Relaxed structures from a DFT study of CHCHC adsorbed on Si-terminated HfSi(210) (axes b < c < a)

They can include metastable forms and reference structures, such as a clean host or a free molecule. Learned potentials proposed many of the starting structures, and made any amorphous part.

A slab (C3H2Hf24Si24), relaxed in rev-vdW-DF2 with the first 20 atoms held:
53
Lattice="11.48 0 0 -4.7718 9.3161 0 0 0 22.5" pbc="T T F"
Si 0.788 1.233 6
Si 4.815 4.577 6
Si -1.598 5.891 6
Si 2.429 9.235 6
Hf 9.566 1.217 6.156
Hf 3.223 2.393 6.156
Hf 7.18 5.875 6.156
Hf 0.837 7.051 6.156
Hf 6.514 2.595 6.669
Hf 0.172 3.771 6.669
Hf 4.129 7.253 6.669
Hf -2.214 8.428 6.669
Si 4.923 0.411 6.825
Si 8.95 3.754 6.825
Si 2.537 5.069 6.825
Si 6.564 8.412 6.825
Si 2.329 3.303 8.543
Si 7.395 4.618 8.543
Si -0.057 7.961 8.543
Si 5.009 9.276 8.543
Hf 2.297 9.27 8.743
Hf 0.723 1.126 8.754
Hf 4.69 4.624 8.756
Hf -1.669 5.776 8.806
Hf 4.033 1.347 9.241
Hf 9.183 2.486 9.241
Hf 1.649 5.992 9.241
Si 6.454 2.523 9.342
Hf 6.797 7.146 9.286
Si -2.314 8.445 9.323
Si 0.072 3.784 9.387
Si 4.061 7.189 9.36
Hf 2.264 3.345 11.179
Hf -0.137 8.008 11.182
Hf 4.94 9.229 11.152
Si -0.145 2.102 11.343
Si 4.936 3.292 11.296
Hf 7.341 4.518 11.264
Si -2.55 6.808 11.349
Si 2.564 7.972 11.351
Hf 1.632 0.15 11.606
Hf 6.741 1.242 11.606
Hf 4.449 5.919 11.655
Hf -0.843 4.765 11.753
Si 9.05 2.454 12.01
Si 4.012 1.199 12.078
Si 1.642 5.841 12.059
Si 6.623 7.487 12.12
C -2.601 5.447 12.791
C 6.435 5.843 13.1
C 7.7 5.294 13.538
H 5.599 5.678 13.817
H 7.706 4.657 14.433

A slab (C3H2Hf24Si24), relaxed in rev-vdW-DF2 with the first 20 atoms held:
53
Lattice="11.48 0 0 -4.7718 9.3161 0 0 0 22.5" pbc="T T F"
Si 0.788 1.233 6
Si 4.815 4.577 6
Si -1.598 5.891 6
Si 2.429 9.235 6
Hf 9.566 1.217 6.156
Hf 3.223 2.393 6.156
Hf 7.18 5.875 6.156
Hf 0.837 7.051 6.156
Hf 6.514 2.595 6.669
Hf 0.172 3.771 6.669
Hf 4.129 7.253 6.669
Hf -2.214 8.428 6.669
Si 4.923 0.411 6.825
Si 8.95 3.754 6.825
Si 2.537 5.069 6.825
Si 6.564 8.412 6.825
Si 2.329 3.303 8.543
Si 7.395 4.618 8.543
Si -0.057 7.961 8.543
Si 5.009 9.276 8.543
Hf 2.307 9.284 8.736
Hf 0.728 1.101 8.757
Hf 4.687 4.615 8.758
Hf -1.645 5.76 8.758
Hf 4.036 1.348 9.242
Hf 9.183 2.492 9.226
Hf 1.642 5.993 9.227
Si 6.456 2.53 9.349
Si 0.077 3.759 9.345
Hf 6.806 7.146 9.253
Si 4.072 7.177 9.372
Si -2.296 8.435 9.359
Si -0.16 2.116 11.249
Hf 2.245 3.357 11.185
Hf 7.415 4.487 11.188
Hf -0.128 8.016 11.176
Si 2.517 7.992 11.239
Si -2.447 6.726 11.292
Hf 5.003 9.113 11.319
Si 4.962 3.337 11.371
Hf 6.744 1.256 11.618
Hf -0.777 4.728 11.64
Hf 1.573 0.085 11.727
Hf 4.368 5.956 11.705
Si 1.598 5.881 12.042
Si 6.808 7.001 12.012
Si 4.015 1.214 12.065
Si 9.059 2.521 12.057
C 6.713 8.67 12.977
C 4.489 7.645 13.284
C 5.481 8.569 13.687
H 3.545 7.727 13.852
H 5.27 9.298 14.484

A slab (C3H2Hf24Si24), relaxed in rev-vdW-DF2 with the first 20 atoms held:
53
Lattice="11.48 0 0 -4.7718 9.3161 0 0 0 22.5" pbc="T T F"
Si 0.788 1.233 6
Si 4.815 4.577 6
Si -1.598 5.891 6
Si 2.429 9.235 6
Hf 9.566 1.217 6.156
Hf 3.223 2.393 6.156
Hf 7.18 5.875 6.156
Hf 0.837 7.051 6.156
Hf 6.514 2.595 6.669
Hf 0.172 3.771 6.669
Hf 4.129 7.253 6.669
Hf -2.214 8.428 6.669
Si 4.923 0.411 6.825
Si 8.95 3.754 6.825
Si 2.537 5.069 6.825
Si 6.564 8.412 6.825
Si 2.329 3.303 8.543
Si 7.395 4.618 8.543
Si -0.057 7.961 8.543
Si 5.009 9.276 8.543
Hf 0.75 1.107 8.761
Hf 4.682 4.61 8.75
Hf -1.667 5.782 8.758
Hf 2.291 9.267 8.76
Hf 4.037 1.333 9.233
Hf 1.638 6.007 9.238
Hf 6.79 7.141 9.249
Hf 9.168 2.515 9.271
Si 0.071 3.775 9.329
Si 4.059 7.181 9.332
Si 6.446 2.53 9.358
Si -2.312 8.425 9.381
Si -0.267 1.94 11.13
Hf 2.23 3.319 11.231
Hf 7.339 4.54 11.191
Hf -0.168 7.976 11.191
Hf 4.931 9.105 11.177
Si 4.932 3.323 11.326
Si -2.543 6.71 11.384
Si 2.533 7.984 11.374
Hf 6.653 1.216 11.616
Hf 4.341 5.91 11.616
Hf 1.552 0.102 11.682
Hf -0.772 4.657 11.675
Si 3.979 1.162 12.041
Si 1.614 5.904 12.049
Si 8.916 2.427 12.15
Si 6.65 7.189 12.077
C 0.574 2.881 12.557
C -1.658 3.282 13.555
C -0.255 3.281 13.647
H 9.225 3.681 14.38
H 0.222 3.718 14.535

A slab (C3H2Hf24Si24), relaxed in rev-vdW-DF2 with the first 20 atoms held:
53
Lattice="11.48 0 0 -4.7718 9.3161 0 0 0 22.5" pbc="T T F"
Si 0.788 1.233 6
Si 4.815 4.577 6
Si -1.598 5.891 6
Si 2.429 9.235 6
Hf 9.566 1.217 6.156
Hf 3.223 2.393 6.156
Hf 7.18 5.875 6.156
Hf 0.837 7.051 6.156
Hf 6.514 2.595 6.669
Hf 0.172 3.771 6.669
Hf 4.129 7.253 6.669
Hf -2.214 8.428 6.669
Si 4.923 0.411 6.825
Si 8.95 3.754 6.825
Si 2.537 5.069 6.825
Si 6.564 8.412 6.825
Si 2.329 3.303 8.543
Si 7.395 4.618 8.543
Si -0.057 7.961 8.543
Si 5.009 9.276 8.543
Hf 4.691 4.621 8.741
Hf 2.297 9.271 8.738
Hf 0.74 1.11 8.761
Hf -1.652 5.76 8.756
Hf 4.037 1.339 9.239
Hf 9.189 2.479 9.229
Hf 1.642 6 9.24
Hf 6.785 7.152 9.241
Si 4.059 7.181 9.346
Si -2.315 8.424 9.332
Si 6.462 2.53 9.385
Si 0.079 3.769 9.387
Hf 2.269 3.36 11.19
Si -2.542 6.792 11.231
Hf -0.136 8.006 11.178
Hf 5.023 9.159 11.16
Si 4.925 3.331 11.274
Hf 7.426 4.486 11.323
Si -0.046 2.077 11.371
Si 2.575 7.977 11.351
Hf 1.62 0.074 11.624
Hf 4.374 5.908 11.611
Hf 6.765 1.286 11.724
Hf -0.852 4.748 11.743
Si 9.176 2.377 11.908
Si 3.998 1.213 12.062
Si 1.613 5.861 12.073
Si 6.674 7.214 12.055
C 7.612 2.808 12.977
C 8.979 4.844 13.305
C 7.911 3.998 13.698
H -2.456 5.783 13.889
H 7.237 4.304 14.512
